Relaxed structures from a DFT study of interstitial H in amorphous Ga-Zn oxide (Ga:Zn = 5:1)

They can include metastable forms and reference structures, such as a clean host or a free molecule. Learned potentials proposed many of the starting structures, and made any amorphous part.

A periodic cell (Ga60HO102Zn12, charge -1), relaxed in HSE06:
175
Lattice="12.8936 0 0 0 12.8936 0 0 0 12.8936" pbc="T T T"
O 3.678 11.737 0.143
O 9.315 1.049 0.166
Ga 7.469 1.182 0.248
O 0.689 5.02 0.213
O 11.84 2.463 0.335
O 2.095 2.901 0.409
Zn 7.22 7.567 0.395
O 1.071 0.028 0.501
Ga 5.362 5.035 0.472
O 0.036 7.598 0.529
Ga 12.175 9.412 0.643
O 3.339 8.763 0.685
Zn 10.05 12.259 0.841
O 11.555 11.134 0.947
Ga 2.402 4.606 1.191
O 7.827 9.346 1.172
O 8.542 4.019 1.301
O 11.073 5.833 1.334
O 5.829 6.673 1.334
O 10.567 8.408 1.305
Ga 4.769 12.546 1.367
Zn 2.119 1.373 1.612
O 0.765 10.083 1.637
O 5.575 3.753 1.652
Ga 0.171 11.893 1.829
O 7.261 1.431 2.054
Ga 12.717 6.542 2.106
Ga 2.256 9.129 2.089
Ga 11.915 2.119 2.151
Ga 9.934 4.717 2.24
O 8.719 11.905 2.19
Ga 7.177 3.27 2.301
O 11.513 0.336 2.383
O 3.784 0.83 2.372
O 1.561 7.576 2.841
Ga 8.281 10.233 2.77
O 5.571 11.86 2.834
O 0.721 2.152 2.898
O 10.939 3.382 3.026
Ga 10.25 7.673 3.023
O 0.431 5.144 3.132
Ga 5.617 6.836 3.132
Ga 2.295 5.835 3.343
O 3.248 9.956 3.349
Ga 7.745 0.123 3.392
O 9.413 6.048 3.445
Zn 5.103 10.15 3.541
O 1.073 12.318 3.529
O 11.979 7.522 3.639
O 6.069 8.534 3.75
O 9.24 9.016 3.792
O 4.135 5.988 3.856
Ga 4.655 0.518 4.006
O 7.54 3.567 4.055
Ga 10.823 12.863 4.066
O 9.283 0.967 4.26
Zn 12.165 4.194 4.349
O 7.671 11.225 4.311
Ga 0.787 1.046 4.378
O 6.443 0.769 4.572
O 6.551 6.186 4.602
Ga 0.642 7.936 4.64
Zn 2.281 11.028 4.588
O 4.506 2.323 4.679
O 10.821 11.199 4.731
Zn 8.281 5.286 4.893
O 0.723 9.78 4.953
Ga 6.366 2.589 5.146
O 1.783 6.516 5.082
O 12.015 0.92 5.179
O 3.719 12.357 5.246
Ga 4.815 5.484 5.543
Ga 6.52 7.962 5.544
Ga 9.442 2.252 5.604
Ga 9.364 9.301 5.623
O 10.4 3.798 5.708
Ga 12.121 10.465 5.746
O 1.776 1.865 5.767
Ga 3.517 2.753 6.14
O 12.889 4.44 6.136
O 6.049 9.849 6.112
Ga 7.207 11.341 6.055
O 3.168 4.557 6.233
O 8.269 7.885 6.189
O 5.671 3.992 6.313
O 11.034 9.048 6.322
O 7.764 2.472 6.409
Ga 1.523 5.418 6.514
O 5.133 7.052 6.532
O 3.101 9.857 6.582
O 0.496 7.854 6.729
O 8.75 10.594 6.821
O 8.248 5.251 6.869
Zn 11.44 0.268 6.994
O 9.817 1.181 7.12
Ga 11.31 4.618 7.084
Ga 3.776 12.687 7.054
O 6.979 12.735 7.235
O 10.756 6.391 7.25
O 12.396 11.487 7.282
Ga 1.929 8.782 7.416
Ga 4.729 9.842 7.397
Ga 1.314 1.486 7.51
O 4.017 1.577 7.506
Ga 11.769 7.888 7.57
Ga 6.985 4.187 7.65
O 2.026 12.672 7.734
Ga 8.94 6.697 7.759
Ga 8.145 1.258 7.874
O 4.771 11.557 8.11
O 12.534 1.322 8.245
O 2.911 7.439 8.153
O 1.135 5.457 8.325
Ga 4.797 6.938 8.379
Ga 8.68 10.008 8.556
Ga 0.826 11.577 8.579
O 1.927 2.748 8.68
O 6.129 5.505 8.747
O 5.374 8.673 8.7
O 7.371 2.767 8.838
O 8.923 8.243 8.837
O 11.655 4.225 8.911
O 1.358 9.854 8.883
Ga 6.426 12.171 8.95
Ga 0.625 3.887 9.318
O 11.974 8.389 9.272
O 7.146 10.539 9.396
O 8.201 0.23 9.497
Zn 3.537 1.88 9.533
O 9.094 5.797 9.532
Ga 2.204 6.402 9.525
O 10.089 10.784 9.579
O 3.976 6.07 9.914
O 5.631 0.572 10.011
Ga 12.441 1.058 10.059
Ga 10.556 4.986 10.239
Ga 6.468 2.198 10.333
O 4.857 3.137 10.268
Ga 5.305 4.896 10.305
O 0.526 12.403 10.261
Ga 10.973 9.346 10.407
Ga 5.859 9.358 10.386
Ga 9.473 12.313 10.511
Zn 8.522 7.306 10.632
Ga 0.988 9.276 10.623
O 1.53 4.923 10.698
O 10.774 0.783 10.782
O 0.093 2.68 10.789
O 1.441 7.485 10.887
O 3.105 0.517 10.982
O 5.075 10.892 11.066
H 2.265 4.613 11.248
O 4.452 8.488 11.304
O 9.878 3.736 11.405
O 11.444 6.211 11.401
O 7.228 8.651 11.482
O 2.101 10.482 11.467
Ga 4.732 12.641 11.466
O 12.363 9.64 11.601
O 9.843 8.619 11.659
O 6.327 5.202 11.799
Ga 1.829 12.305 11.812
O 7.319 2.515 11.892
Ga 0.307 6.439 11.983
Ga 10.368 2.134 12.075
O 8.947 11.477 12.062
Ga 3.75 9.995 12.203
Zn 8.173 4.422 12.26
Ga 8.494 9.766 12.377
Ga 0.473 3.241 12.524
Zn 3.724 7.222 12.466
O 8.672 6.434 12.556
O 3.626 5.364 12.773
O 5.906 0.214 12.875
Ga 10.405 7.011 12.882
